Relaxed structures: R-3m PtCoO2(01-12) on Pm-3m TmIn3(111)

4 cells of PtCoO2(01-12) on 2 of TmIn3(111), with [01-1-1] along [10-1]; the film is strained by +4.6% and −0.9% in the plane and −1.2% along its normal. The learned potential PET-MAD placed the film on the substrate, for up to three pairs of terminations. DFT then relaxed up to 6 Å on each side of the interface, with the rest of the substrate held and the rest of the film rigid, and the same atoms of each slab alone.

The interface (20 Co, 30 In, 40 O, 20 Pt and 10 Tm atoms), relaxed in r2SCAN+rVV10:
120
Lattice="6.4407 0 0 0 11.1557 0 0 0 35.84" pbc="T T F"
In 1.623 0.941 6.513
In 4.816 0.94 6.515
In 3.223 3.693 6.516
In 1.595 6.518 6.515
In 4.844 6.519 6.513
In 0.002 9.271 6.516
Tm 6.439 3.72 6.729
Tm 3.219 9.298 6.729
In 3.218 0.028 9.272
In 1.629 2.777 9.276
In 4.807 2.777 9.276
In 6.439 5.606 9.272
In 1.587 8.355 9.276
In 4.85 8.355 9.276
Tm 3.221 5.576 9.358
Tm 0.001 11.154 9.358
In 0 1.859 11.959
Tm 3.22 1.859 11.959
In 1.61 4.648 11.959
In 4.83 4.648 11.959
Tm 0 7.437 11.959
In 3.22 7.437 11.959
In 1.61 10.226 11.959
In 4.83 10.226 11.959
Tm 6.385 3.733 14.529
In 1.559 0.915 14.569
In 3.191 3.77 14.646
In 1.617 6.487 14.609
In 4.859 6.499 14.649
Tm 3.259 9.277 14.573
In 0.009 9.388 14.6
In 4.826 0.915 14.651
In 1.526 2.752 16.992
In 1.542 8.358 17.002
In 4.904 2.764 17.212
In 4.891 8.361 17.21
In 3.035 11.103 17.215
In 0.044 5.529 17.463
Tm 3.257 5.553 17.46
Tm 6.345 11.142 17.633
O 2.905 4.194 19.124
O 2.9 6.892 19.125
O 2.966 1.341 19.163
O 2.964 9.716 19.174
Co 1.74 2.738 19.548
Pt 4.918 1.354 19.648
Co 1.643 5.536 19.621
Pt 4.898 6.928 19.641
Co 1.729 8.331 19.565
Co 1.782 11.107 19.568
Pt 4.896 4.154 19.653
Pt 4.918 9.724 19.658
O 0.53 1.34 20.048
O 0.482 4.112 20.096
O 0.477 6.958 20.101
O 0.526 9.732 20.059
O 2.179 2.751 21.497
O 2.169 5.538 21.514
O 2.177 8.322 21.5
O 2.184 11.116 21.528
Co 0.969 1.351 21.931
Co 0.954 4.134 21.944
Co 0.952 6.939 21.946
Co 0.967 9.724 21.934
Pt 4.155 2.753 21.988
Pt 4.158 5.538 21.981
Pt 4.155 8.319 21.988
Pt 4.168 11.117 21.987
O 6.169 2.744 22.426
O 6.165 5.536 22.428
O 6.168 8.33 22.427
O 6.179 11.116 22.423
O 1.407 1.355 23.781
O 1.408 4.143 23.786
O 1.409 6.932 23.787
O 1.407 9.719 23.783
Pt 3.405 1.354 24.263
Co 0.186 2.748 24.265
Pt 3.405 4.143 24.263
Co 0.186 5.537 24.265
Pt 3.405 6.932 24.263
Co 0.186 8.326 24.265
Pt 3.405 9.721 24.263
Co 0.186 11.115 24.265
O 5.418 1.353 24.751
O 5.418 4.142 24.751
O 5.418 6.931 24.751
O 5.418 9.72 24.751
O 0.657 2.747 26.088
O 0.657 5.536 26.088
O 0.657 8.325 26.088
O 0.657 11.114 26.088
Pt 2.661 2.746 26.529
Pt 2.661 5.535 26.529
Pt 2.661 8.324 26.529
Pt 2.661 11.113 26.529
Co 5.89 1.351 26.589
Co 5.89 4.14 26.589
Co 5.89 6.929 26.589
Co 5.89 9.718 26.589
O 4.676 2.746 27.036
O 4.676 5.535 27.036
O 4.676 8.324 27.036
O 4.676 11.113 27.036
O 6.322 1.351 28.466
O 6.322 4.14 28.466
O 6.322 6.929 28.466
O 6.322 9.718 28.466
Pt 1.93 1.354 28.803
Co 5.001 2.745 28.842
Pt 1.93 4.143 28.803
Co 5.001 5.534 28.842
Pt 1.93 6.931 28.803
Co 5.001 8.323 28.842
Pt 1.93 9.72 28.803
Co 5.001 11.111 28.842
O 3.862 1.35 29.289
O 3.862 4.139 29.289
O 3.862 6.928 29.289
O 3.862 9.717 29.289

The strained slab of R-3m PtCoO2(01-12) alone (20 Co, 40 O and 20 Pt atoms), relaxed in r2SCAN+rVV10:
80
Lattice="6.4407 0 0 0 11.1557 0 0 0 24" pbc="T T F"
O 2.957 1.358 6.949
O 2.957 4.147 6.949
O 2.957 6.936 6.949
O 2.957 9.725 6.949
Pt 4.892 1.359 7.436
Co 1.83 2.752 7.412
Pt 4.892 4.147 7.436
Co 1.83 5.541 7.412
Pt 4.892 6.936 7.436
Co 1.829 8.33 7.412
Pt 4.892 9.725 7.436
Co 1.829 11.119 7.412
O 0.513 1.358 7.807
O 0.513 4.147 7.807
O 0.513 6.936 7.807
O 0.513 9.724 7.807
O 2.16 2.752 9.227
O 2.16 5.541 9.227
O 2.16 8.33 9.227
O 2.16 11.119 9.227
Co 0.931 1.358 9.664
Pt 4.152 2.753 9.714
Co 0.931 4.147 9.664
Pt 4.152 5.542 9.714
Co 0.931 6.936 9.664
Pt 4.152 8.331 9.714
Co 0.931 9.725 9.664
Pt 4.152 11.119 9.714
O 6.148 2.752 10.164
O 6.148 5.541 10.164
O 6.148 8.33 10.164
O 6.148 11.119 10.164
O 1.389 1.358 11.517
O 1.389 4.147 11.517
O 1.389 6.936 11.517
O 1.389 9.725 11.517
Pt 3.387 1.358 11.998
Co 0.168 2.752 12
Pt 3.387 4.147 11.998
Co 0.168 5.541 12
Pt 3.387 6.936 11.998
Co 0.168 8.33 12
Pt 3.387 9.725 11.998
Co 0.168 11.119 12
O 5.4 1.357 12.486
O 5.4 4.146 12.486
O 5.4 6.935 12.486
O 5.4 9.724 12.486
O 0.639 2.751 13.823
O 0.639 5.54 13.823
O 0.639 8.329 13.823
O 0.639 11.118 13.823
Co 5.872 1.356 14.324
Pt 2.643 2.751 14.264
Co 5.872 4.144 14.324
Pt 2.643 5.54 14.264
Co 5.872 6.933 14.324
Pt 2.643 8.329 14.264
Co 5.872 9.722 14.324
Pt 2.643 11.117 14.264
O 4.658 2.75 14.771
O 4.658 5.539 14.771
O 4.658 8.328 14.771
O 4.658 11.117 14.771
O 6.304 1.356 16.201
O 6.304 4.144 16.201
O 6.304 6.933 16.201
O 6.304 9.722 16.201
Pt 1.911 1.358 16.538
Pt 1.911 4.147 16.538
Pt 1.911 6.936 16.538
Pt 1.911 9.725 16.538
Co 4.983 2.749 16.577
Co 4.983 5.538 16.577
Co 4.983 8.327 16.577
Co 4.983 11.116 16.577
O 3.843 1.354 17.025
O 3.843 4.143 17.025
O 3.843 6.932 17.025
O 3.843 9.721 17.025
